Relaxed structures from a DFT study of interstitial Ni at the Lomer edge dislocation in Si (Fd-3m)

They can include metastable forms and reference structures, such as a clean host or a free molecule. Learned potentials proposed many of the starting structures, and made any amorphous part.

The defect in the dipole's cell (NiSi560), relaxed in r2SCAN:
561
Lattice="19.118 -19.3038 -1.9265 19.1181 19.3038 1.9234 0 0 15.3992" pbc="T T T"
Si 19.198 -17.245 -0.003
Si 21.215 -15.863 -0.005
Si 17.39 -15.837 -0.003
Si 15.894 -11.675 -0.002
Si 19.628 -11.736 -0.005
Si 23.466 -11.735 -0.01
Si 12.127 -11.551 -0.001
Si 25.446 -10.377 -0.016
Si 10.195 -10.286 -0.001
Si 14.05 -10.288 -0.002
Si 17.784 -10.314 -0.003
Si 21.552 -10.343 -0.007
Si 8.274 -6.468 -0.001
Si 12.116 -6.467 -0.002
Si 15.827 -6.305 -0.002
Si 19.532 -6.189 -0.003
Si 23.395 -6.166 -0.014
Si 27.353 -6.03 0.002
Si 31.28 -6.038 -0.015
Si 10.195 -5.234 -0.002
Si 6.491 -5.018 -0.002
Si 13.899 -5.018 -0.002
Si 17.579 -4.81 -0.003
Si 21.397 -4.8 -0.005
Si 25.285 -4.737 -0.011
Si 33.337 -4.736 -0.004
Si 29.324 -4.574 -0.014
Si 9.003 -1.24 -0.003
Si 11.385 -1.241 -0.002
Si 5.41 -0.762 -0.002
Si 14.977 -0.76 -0.003
Si 1.539 -0.705 -0.002
Si 18.849 -0.704 -0.004
Si 22.722 -0.659 0.002
Si 35.902 -0.662 -0.004
Si 26.668 -0.552 -0.017
Si 31.96 -0.537 0.001
Si 18.849 -18.589 1.922
Si 17.58 -14.48 1.922
Si 21.395 -14.492 1.92
Si 19.532 -13.102 1.921
Si 23.396 -13.133 1.919
Si 15.826 -12.987 1.923
Si 10.195 -9.006 1.924
Si 14.051 -9.004 1.923
Si 17.784 -8.978 1.922
Si 21.552 -8.952 1.918
Si 25.446 -8.948 1.908
Si 29.316 -8.941 1.909
Si 8.262 -7.742 1.924
Si 12.127 -7.742 1.923
Si 15.895 -7.617 1.923
Si 19.629 -7.556 1.921
Si 23.475 -7.571 1.908
Si 27.375 -7.513 1.903
Si 10.195 -3.988 1.923
Si 6.584 -3.717 1.923
Si 13.806 -3.717 1.923
Si 17.391 -3.454 1.922
Si 21.22 -3.431 1.922
Si 25.141 -3.336 1.908
Si 33.462 -3.339 1.924
Si 29.346 -3.107 1.899
Si 8.506 -2.474 1.922
Si 11.883 -2.474 1.923
Si 4.986 -2.095 1.923
Si 15.403 -2.093 1.922
Si 19.2 -2.046 1.921
Si 23.048 -2 1.938
Si 35.568 -2.015 1.921
Si 31.578 -1.879 1.937
Si 27.06 -1.84 1.935
Si 7.939 1.898 1.921
Si 12.449 1.898 1.921
Si 3.937 2.025 1.922
Si 16.451 2.026 1.922
Si 20.307 2.062 1.923
Si 24.103 2.107 1.922
Si 34.521 2.106 1.922
Si 27.622 2.484 1.924
Si 31.001 2.484 1.925
Si 10.194 3.113 1.92
Si 6.043 3.346 1.92
Si 14.344 3.346 1.921
Si 18.29 3.443 1.923
Si 22.116 3.468 1.923
Si 25.701 3.729 1.924
Si 32.923 3.728 1.923
Si 29.312 3.998 1.923
Si 8.258 7.481 1.916
Si 12.134 7.481 1.917
Si 16.038 7.573 1.921
Si 19.879 7.569 1.923
Si 23.613 7.629 1.923
Si 27.381 7.753 1.923
Si 10.197 8.92 1.912
Si 14.058 8.936 1.919
Si 17.955 8.961 1.922
Si 21.723 8.99 1.923
Si 25.457 9.016 1.923
Si 23.681 12.999 1.922
Si 16.111 13.141 1.923
Si 19.976 13.114 1.923
Si 18.112 14.502 1.922
Si 21.928 14.492 1.922
Ni 27.338 -3.99 2.81
Si 19.198 -17.245 3.847
Si 21.215 -15.863 3.845
Si 17.391 -15.836 3.848
Si 15.894 -11.675 3.848
Si 19.629 -11.735 3.846
Si 23.47 -11.73 3.844
Si 12.127 -11.551 3.849
Si 25.451 -10.367 3.843
Si 10.195 -10.286 3.849
Si 14.051 -10.288 3.848
Si 17.784 -10.314 3.847
Si 21.553 -10.341 3.844
Si 8.274 -6.468 3.849
Si 12.116 -6.467 3.848
Si 15.828 -6.305 3.847
Si 19.535 -6.189 3.846
Si 23.408 -6.165 3.826
Si 27.355 -6.08 3.827
Si 31.272 -6.046 3.831
Si 10.195 -5.234 3.848
Si 6.491 -5.018 3.848
Si 13.9 -5.018 3.848
Si 17.581 -4.811 3.847
Si 21.403 -4.803 3.844
Si 33.331 -4.738 3.846
Si 9.003 -1.24 3.847
Si 11.385 -1.241 3.848
Si 5.41 -0.762 3.848
Si 14.977 -0.761 3.847
Si 1.54 -0.705 3.848
Si 18.848 -0.704 3.847
Si 35.903 -0.662 3.846
Si 7.546 0.548 3.846
Si 12.842 0.549 3.846
Si 3.603 0.672 3.847
Si 16.784 0.673 3.847
Si 34.099 0.776 3.849
Si 10.194 4.574 3.845
Si 6.169 4.743 3.845
Si 14.219 4.743 3.846
Si 18.111 4.813 3.848
Si 21.928 4.824 3.848
Si 25.608 5.031 3.849
Si 33.017 5.03 3.848
Si 29.312 5.244 3.848
Si 8.232 6.037 3.844
Si 12.156 6.038 3.845
Si 16.109 6.172 3.847
Si 19.975 6.202 3.848
Si 23.68 6.317 3.848
Si 27.392 6.479 3.848
Si 31.233 6.478 3.847
Si 21.723 10.326 3.847
Si 25.457 10.299 3.848
Si 14.059 10.37 3.844
Si 17.955 10.352 3.848
Si 16.037 11.739 3.847
Si 19.878 11.746 3.847
Si 23.613 11.686 3.847
Si 12.128 11.815 3.833
Si 22.117 15.848 3.847
Si 18.291 15.873 3.847
Si 20.308 17.255 3.847
Si 25.281 -4.716 3.86
Si 29.355 -4.55 3.867
Si 22.718 -0.65 3.862
Si 26.646 -0.513 3.86
Si 31.964 -0.531 3.861
Si 20.653 0.721 3.85
Si 24.52 0.789 3.858
Si 28.119 1.262 3.855
Si 30.5 1.253 3.851
Si 18.849 -18.589 5.771
Si 17.58 -14.48 5.772
Si 21.395 -14.492 5.77
Si 19.532 -13.102 5.77
Si 23.396 -13.132 5.769
Si 15.827 -12.987 5.773
Si 10.195 -9.006 5.774
Si 14.051 -9.004 5.773
Si 17.785 -8.978 5.772
Si 21.555 -8.947 5.767
Si 25.453 -8.925 5.766
Si 29.312 -8.919 5.767
Si 8.263 -7.742 5.774
Si 12.127 -7.742 5.773
Si 15.895 -7.617 5.772
Si 19.629 -7.556 5.771
Si 23.475 -7.559 5.761
Si 27.378 -7.465 5.782
Si 10.194 -3.988 5.772
Si 6.583 -3.717 5.773
Si 13.806 -3.717 5.772
Si 17.389 -3.455 5.771
Si 21.217 -3.431 5.769
Si 25.154 -3.324 5.783
Si 33.463 -3.338 5.771
Si 29.329 -3.091 5.783
Si 8.506 -2.473 5.772
Si 11.883 -2.474 5.772
Si 4.986 -2.095 5.773
Si 15.402 -2.093 5.771
Si 19.199 -2.049 5.771
Si 23.05 -2.007 5.783
Si 35.569 -2.016 5.77
Si 27.056 -1.887 5.766
Si 31.576 -1.881 5.785
Si 7.939 1.898 5.771
Si 12.449 1.898 5.771
Si 3.938 2.025 5.772
Si 16.45 2.026 5.772
Si 20.306 2.063 5.776
Si 24.099 2.115 5.782
Si 34.523 2.108 5.774
Si 27.624 2.493 5.78
Si 31 2.487 5.775
Si 10.194 3.113 5.771
Si 6.044 3.346 5.771
Si 14.343 3.346 5.772
Si 18.289 3.444 5.773
Si 22.113 3.472 5.777
Si 25.7 3.733 5.777
Si 32.924 3.729 5.773
Si 29.314 4.004 5.777
Si 8.258 7.485 5.769
Si 12.131 7.486 5.771
Si 16.037 7.574 5.772
Si 19.879 7.569 5.773
Si 23.613 7.629 5.773
Si 27.381 7.753 5.773
Si 10.194 8.928 5.77
Si 14.057 8.938 5.771
Si 17.955 8.962 5.772
Si 21.723 8.99 5.773
Si 25.457 9.016 5.773
Si 23.681 12.999 5.772
Si 16.109 13.141 5.773
Si 19.975 13.114 5.772
Si 18.111 14.502 5.772
Si 21.927 14.492 5.772
Si 19.198 -17.245 7.696
Si 21.215 -15.863 7.695
Si 17.391 -15.836 7.698
Si 15.894 -11.675 7.698
Si 19.63 -11.734 7.695
Si 23.47 -11.728 7.692
Si 12.127 -11.55 7.701
Si 25.451 -10.364 7.69
Si 10.195 -10.286 7.699
Si 14.051 -10.287 7.699
Si 17.784 -10.314 7.697
Si 21.553 -10.339 7.692
Si 8.274 -6.468 7.698
Si 12.116 -6.467 7.698
Si 15.827 -6.305 7.697
Si 19.532 -6.189 7.696
Si 23.398 -6.16 7.69
Si 27.352 -6.015 7.701
Si 31.275 -6.029 7.691
Si 10.194 -5.234 7.697
Si 6.491 -5.018 7.698
Si 13.899 -5.018 7.697
Si 17.579 -4.811 7.696
Si 21.396 -4.801 7.695
Si 25.285 -4.727 7.7
Si 33.337 -4.735 7.696
Si 29.318 -4.558 7.7
Si 9.003 -1.241 7.697
Si 11.385 -1.241 7.697
Si 5.411 -0.762 7.697
Si 14.977 -0.761 7.696
Si 1.54 -0.705 7.698
Si 18.849 -0.705 7.696
Si 22.717 -0.655 7.705
Si 35.903 -0.662 7.695
Si 26.663 -0.537 7.695
Si 31.968 -0.531 7.705
Si 7.546 0.548 7.696
Si 12.842 0.548 7.696
Si 3.604 0.672 7.697
Si 16.785 0.673 7.696
Si 20.654 0.72 7.701
Si 24.528 0.774 7.701
Si 34.1 0.776 7.7
Si 28.121 1.252 7.7
Si 30.503 1.253 7.7
Si 10.194 4.575 7.695
Si 6.17 4.744 7.695
Si 14.219 4.744 7.697
Si 18.111 4.814 7.698
Si 21.926 4.826 7.701
Si 25.608 5.033 7.701
Si 33.017 5.03 7.698
Si 29.314 5.248 7.702
Si 8.232 6.038 7.695
Si 12.156 6.038 7.696
Si 16.109 6.172 7.697
Si 19.974 6.203 7.699
Si 23.68 6.318 7.699
Si 27.392 6.481 7.7
Si 31.235 6.481 7.699
Si 21.723 10.326 7.697
Si 25.457 10.299 7.698
Si 14.058 10.374 7.696
Si 17.955 10.352 7.697
Si 16.037 11.739 7.697
Si 19.878 11.747 7.697
Si 23.613 11.686 7.697
Si 12.131 11.824 7.692
Si 22.117 15.848 7.697
Si 18.291 15.873 7.697
Si 20.308 17.255 7.696
Si 18.848 -18.589 9.621
Si 17.58 -14.48 9.622
Si 21.395 -14.492 9.619
Si 19.532 -13.102 9.619
Si 23.396 -13.132 9.617
Si 15.826 -12.987 9.623
Si 10.195 -9.005 9.624
Si 14.051 -9.003 9.623
Si 17.784 -8.978 9.622
Si 21.552 -8.95 9.618
Si 25.45 -8.929 9.615
Si 29.313 -8.922 9.616
Si 8.263 -7.742 9.624
Si 12.127 -7.741 9.623
Si 15.895 -7.617 9.622
Si 19.628 -7.557 9.62
Si 23.47 -7.564 9.614
Si 27.376 -7.477 9.617
Si 10.194 -3.988 9.622
Si 6.583 -3.717 9.623
Si 13.806 -3.717 9.622
Si 17.389 -3.455 9.621
Si 21.216 -3.431 9.62
Si 25.162 -3.332 9.624
Si 33.463 -3.336 9.621
Si 29.315 -3.101 9.624
Si 8.506 -2.474 9.622
Si 11.883 -2.474 9.622
Si 4.986 -2.095 9.622
Si 15.402 -2.094 9.621
Si 19.198 -2.048 9.621
Si 23.055 -2.012 9.626
Si 35.569 -2.015 9.62
Si 27.058 -1.886 9.621
Si 31.57 -1.886 9.626
Si 7.939 1.898 9.621
Si 12.449 1.898 9.621
Si 3.938 2.025 9.622
Si 16.451 2.026 9.621
Si 20.307 2.062 9.625
Si 24.104 2.106 9.625
Si 34.523 2.108 9.624
Si 27.624 2.485 9.625
Si 31.001 2.485 9.625
Si 10.194 3.113 9.62
Si 6.044 3.346 9.62
Si 14.344 3.346 9.621
Si 18.29 3.443 9.623
Si 22.117 3.467 9.624
Si 25.702 3.729 9.625
Si 32.924 3.729 9.623
Si 29.313 4 9.625
Si 8.258 7.486 9.619
Si 12.131 7.487 9.619
Si 16.037 7.574 9.622
Si 19.878 7.57 9.624
Si 23.613 7.63 9.624
Si 27.381 7.754 9.624
Si 10.193 8.931 9.618
Si 14.057 8.938 9.62
Si 17.954 8.962 9.623
Si 21.723 8.991 9.623
Si 25.457 9.016 9.623
Si 23.681 12.999 9.622
Si 16.111 13.141 9.622
Si 19.976 13.114 9.622
Si 18.112 14.502 9.622
Si 21.928 14.492 9.622
Si 19.197 -17.246 11.546
Si 21.214 -15.864 11.543
Si 17.39 -15.836 11.546
Si 15.894 -11.675 11.548
Si 19.628 -11.736 11.545
Si 23.469 -11.73 11.542
Si 12.127 -11.55 11.549
Si 25.449 -10.366 11.54
Si 10.195 -10.286 11.549
Si 14.051 -10.288 11.548
Si 17.784 -10.314 11.547
Si 21.551 -10.342 11.542
Si 8.274 -6.467 11.548
Si 12.116 -6.467 11.548
Si 15.827 -6.305 11.547
Si 19.531 -6.19 11.545
Si 23.397 -6.163 11.54
Si 27.352 -6.031 11.543
Si 31.276 -6.032 11.54
Si 10.194 -5.234 11.547
Si 6.491 -5.018 11.548
Si 13.899 -5.018 11.547
Si 17.579 -4.811 11.546
Si 21.395 -4.802 11.544
Si 25.288 -4.736 11.542
Si 33.337 -4.735 11.545
Si 29.315 -4.569 11.541
Si 9.004 -1.241 11.546
Si 11.385 -1.241 11.547
Si 5.41 -0.762 11.547
Si 14.977 -0.761 11.546
Si 1.539 -0.705 11.547
Si 18.849 -0.705 11.546
Si 35.903 -0.662 11.545
Si 26.665 -0.538 11.546
Si 7.545 0.548 11.546
Si 12.842 0.548 11.546
Si 3.603 0.671 11.546
Si 16.785 0.672 11.546
Si 20.657 0.717 11.549
Si 24.53 0.772 11.549
Si 34.097 0.773 11.548
Si 28.122 1.252 11.55
Si 30.504 1.251 11.549
Si 10.194 4.575 11.545
Si 6.17 4.744 11.545
Si 14.219 4.744 11.546
Si 18.112 4.813 11.547
Si 21.928 4.823 11.549
Si 25.608 5.03 11.549
Si 33.016 5.029 11.548
Si 8.232 6.038 11.543
Si 12.156 6.039 11.544
Si 16.11 6.171 11.546
Si 19.976 6.201 11.548
Si 23.68 6.317 11.548
Si 27.392 6.479 11.549
Si 31.233 6.478 11.548
Si 21.723 10.326 11.547
Si 25.457 10.3 11.548
Si 14.058 10.374 11.544
Si 17.955 10.353 11.547
Si 16.037 11.739 11.547
Si 19.878 11.747 11.547
Si 23.613 11.687 11.547
Si 12.132 11.825 11.541
Si 22.117 15.848 11.547
Si 18.291 15.873 11.547
Si 20.308 17.255 11.546
Si 22.722 -0.661 11.552
Si 31.962 -0.537 11.551
Si 29.312 5.244 11.551
Si 18.848 -18.589 13.471
Si 17.579 -14.481 13.471
Si 21.393 -14.494 13.468
Si 19.531 -13.103 13.469
Si 23.394 -13.136 13.465
Si 15.826 -12.988 13.473
Si 10.195 -9.006 13.473
Si 14.051 -9.004 13.473
Si 17.784 -8.978 13.472
Si 21.551 -8.952 13.467
Si 25.45 -8.932 13.465
Si 29.312 -8.925 13.466
Si 8.262 -7.742 13.473
Si 12.127 -7.741 13.473
Si 15.894 -7.617 13.472
Si 19.628 -7.556 13.471
Si 23.469 -7.568 13.462
Si 27.376 -7.479 13.469
Si 10.194 -3.988 13.472
Si 6.583 -3.717 13.473
Si 13.806 -3.717 13.472
Si 17.39 -3.455 13.471
Si 21.216 -3.431 13.47
Si 25.162 -3.339 13.466
Si 33.463 -3.337 13.471
Si 29.318 -3.111 13.465
Si 8.506 -2.473 13.472
Si 11.883 -2.474 13.472
Si 4.986 -2.095 13.472
Si 15.402 -2.093 13.471
Si 19.198 -2.048 13.471
Si 23.056 -2.015 13.476
Si 35.569 -2.015 13.47
Si 27.063 -1.901 13.462
Si 31.569 -1.89 13.475
Si 7.939 1.898 13.47
Si 12.449 1.898 13.47
Si 3.937 2.025 13.471
Si 16.451 2.025 13.47
Si 20.308 2.061 13.473
Si 24.105 2.105 13.475
Si 34.522 2.106 13.472
Si 27.621 2.481 13.477
Si 31.001 2.483 13.475
Si 10.194 3.112 13.469
Si 6.043 3.345 13.469
Si 14.344 3.345 13.47
Si 18.291 3.442 13.472
Si 22.117 3.466 13.473
Si 25.701 3.729 13.474
Si 32.923 3.728 13.473
Si 29.311 3.996 13.475
Si 8.258 7.486 13.468
Si 12.131 7.486 13.469
Si 16.038 7.574 13.47
Si 19.879 7.569 13.472
Si 23.613 7.629 13.473
Si 27.381 7.753 13.473
Si 10.194 8.93 13.467
Si 14.058 8.937 13.468
Si 17.955 8.961 13.472
Si 21.724 8.99 13.472
Si 25.457 9.016 13.473
Si 23.681 12.999 13.472
Si 16.111 13.141 13.472
Si 19.976 13.114 13.472
Si 18.112 14.502 13.472
Si 21.928 14.492 13.472
Si 7.545 0.548 15.396
Si 12.842 0.548 15.396
Si 3.603 0.672 15.396
Si 16.784 0.673 15.395
Si 20.656 0.718 15.398
Si 24.532 0.769 15.398
Si 34.096 0.773 15.396
Si 28.12 1.244 15.401
Si 30.502 1.25 15.4
Si 10.195 4.573 15.393
Si 6.169 4.742 15.393
Si 14.22 4.742 15.394
Si 18.112 4.813 15.397
Si 21.928 4.823 15.398
Si 25.609 5.03 15.398
Si 33.016 5.029 15.397
Si 29.313 5.245 15.398
Si 8.232 6.035 15.391
Si 12.158 6.035 15.392
Si 16.11 6.171 15.395
Si 19.976 6.202 15.397
Si 23.68 6.317 15.398
Si 27.392 6.479 15.398
Si 31.234 6.479 15.397
Si 21.724 10.326 15.397
Si 25.457 10.3 15.397
Si 14.06 10.371 15.393
Si 17.956 10.352 15.397
Si 16.037 11.738 15.396
Si 19.879 11.746 15.397
Si 23.613 11.687 15.397
Si 12.134 11.819 15.388
Si 22.117 15.848 15.396
Si 18.291 15.873 15.397
Si 20.308 17.255 15.396
